Relaxed surfaces of Hf3TiN4 (R-3m)

Miller indices refer to the conventional cell with roughly a = 3.2 Å, c = 30.8 Å. A slab's termination, or an adsorbate's site, needn't be the most stable one. Unless it was free, the lattice is the bulk crystal's, which may come from another functional.

A (01-18) slab (12 Hf, 16 N and 4 Ti atoms), relaxed in RPBE:
32
Lattice="3.1949 0 0 0 12.728 0 0 0 21.8668" pbc="T T F"
N 1.597 7.91 7.436
N 1.597 4.687 7.528
N 1.597 11.157 7.483
N 1.597 1.613 7.564
Hf 0 6.263 7.619
Hf 0 9.526 7.617
Hf 0 0.081 7.673
Ti 0 3.112 7.778
N 0 6.291 9.747
N 0 9.552 9.746
N 0 0.031 9.786
Ti 1.597 1.58 9.847
N 0 3.075 9.796
Hf 1.597 4.67 9.833
Hf 1.597 7.919 9.817
Hf 1.597 11.165 9.868
Hf 0 3.063 11.999
Hf 0 6.31 12.05
Hf 0 9.559 12.034
Ti 0 12.649 12.02
N 1.597 1.469 12.081
N 1.597 4.677 12.121
N 1.597 7.938 12.12
N 1.597 11.154 12.071
Ti 1.597 11.117 14.089
Hf 1.597 1.42 14.193
Hf 1.597 4.703 14.25
Hf 1.597 7.966 14.248
N 0 9.541 14.339
N 0 12.616 14.303
N 0 3.072 14.383
N 0 6.319 14.431

A (01-18) slab with F added as an adsorbate (1 F, 24 Hf, 32 N and 8 Ti atoms), relaxed in RPBE with the first 32 atoms held:
65
Lattice="6.3897 0 0 0 12.728 0 0 0 21.8668" pbc="T T F"
N 1.597 7.91 6.186
N 4.792 7.91 6.186
N 1.597 11.157 6.233
N 4.792 11.157 6.233
N 1.597 1.613 6.314
N 4.792 1.613 6.314
N 1.597 4.687 6.278
N 4.792 4.687 6.278
Hf 0 0.081 6.423
Hf 3.195 0.081 6.423
Hf 0 6.263 6.369
Hf 3.195 6.263 6.369
Hf 0 9.526 6.367
Hf 3.195 9.526 6.367
Ti 0 3.112 6.528
Ti 3.195 3.112 6.528
N 0 0.031 8.536
N 3.195 0.031 8.536
N 0 3.075 8.546
N 3.195 3.075 8.546
N 0 6.291 8.497
N 3.195 6.291 8.497
N 0 9.552 8.496
N 3.195 9.552 8.496
Ti 1.597 1.58 8.597
Ti 4.792 1.58 8.597
Hf 1.597 4.67 8.583
Hf 4.792 4.67 8.583
Hf 1.597 7.919 8.567
Hf 4.792 7.919 8.567
Hf 1.597 11.165 8.618
Hf 4.792 11.165 8.618
Hf 0.017 3.077 10.734
Hf 3.178 3.077 10.734
Ti 3.197 12.636 10.746
Ti 6.387 12.636 10.746
N 1.597 1.478 10.828
N 4.792 1.489 10.832
Hf 0.017 6.292 10.767
Hf 3.178 6.292 10.767
Hf 3.197 9.557 10.775
Hf 6.387 9.557 10.775
N 1.597 11.152 10.814
N 4.792 11.153 10.808
N 1.597 4.68 10.935
N 4.792 4.675 10.902
N 1.597 7.922 10.878
N 4.792 7.908 10.891
Ti 1.597 11.12 12.82
Ti 4.792 11.121 12.82
Hf 1.597 1.407 12.927
Hf 4.792 1.408 12.921
Hf 4.792 4.685 12.997
Hf 1.597 7.971 12.987
Hf 4.792 7.975 12.987
N 0 12.606 13.041
N 3.194 12.606 13.041
N 3.207 3.059 13.084
N 6.378 3.059 13.084
N 3.203 6.32 13.108
N 6.381 6.32 13.108
N 0.001 9.525 13.084
N 3.194 9.525 13.084
Hf 1.597 4.681 13.295
F 1.597 4.666 15.269

A (01-18) slab with F added as an adsorbate (1 F, 24 Hf, 32 N and 8 Ti atoms), relaxed in RPBE with the first 32 atoms held:
65
Lattice="6.3897 0 0 0 12.728 0 0 0 21.8668" pbc="T T F"
N 1.597 7.91 6.186
N 4.792 7.91 6.186
N 1.597 11.157 6.233
N 4.792 11.157 6.233
N 1.597 1.613 6.314
N 4.792 1.613 6.314
N 1.597 4.687 6.278
N 4.792 4.687 6.278
Hf 0 0.081 6.423
Hf 3.195 0.081 6.423
Hf 0 6.263 6.369
Hf 3.195 6.263 6.369
Hf 0 9.526 6.367
Hf 3.195 9.526 6.367
Ti 0 3.112 6.528
Ti 3.195 3.112 6.528
N 0 0.031 8.536
N 3.195 0.031 8.536
N 0 3.075 8.546
N 3.195 3.075 8.546
N 0 6.291 8.497
N 3.195 6.291 8.497
N 0 9.552 8.496
N 3.195 9.552 8.496
Ti 1.597 1.58 8.597
Ti 4.792 1.58 8.597
Hf 1.597 4.67 8.583
Hf 4.792 4.67 8.583
Hf 1.597 7.919 8.567
Hf 4.792 7.919 8.567
Hf 1.597 11.165 8.618
Hf 4.792 11.165 8.618
Hf 0 3.066 10.73
Hf 3.195 3.085 10.748
Ti 0 12.632 10.73
Ti 3.195 12.628 10.743
N 1.605 1.478 10.818
N 4.784 1.478 10.818
Hf 0 6.295 10.753
Hf 3.195 6.28 10.791
Hf 0 9.557 10.772
Hf 3.195 9.562 10.765
N 1.593 11.151 10.807
N 4.797 11.151 10.807
N 1.601 7.916 10.875
N 4.788 7.916 10.875
N 1.596 4.674 10.985
N 4.794 4.674 10.985
Ti 1.611 11.111 12.813
Ti 4.779 11.111 12.813
Hf 1.595 1.396 12.913
Hf 4.794 1.396 12.913
N 0 2.964 12.971
N 0 6.41 12.987
Hf 1.599 7.978 12.978
Hf 4.791 7.978 12.978
N 0 12.598 13.031
N 3.195 12.592 13.038
N 0 9.526 13.08
N 3.195 9.54 13.078
N 3.195 3.072 13.157
Hf 1.546 4.681 13.161
Hf 4.844 4.681 13.161
N 3.195 6.302 13.191
F 0 4.676 14.885
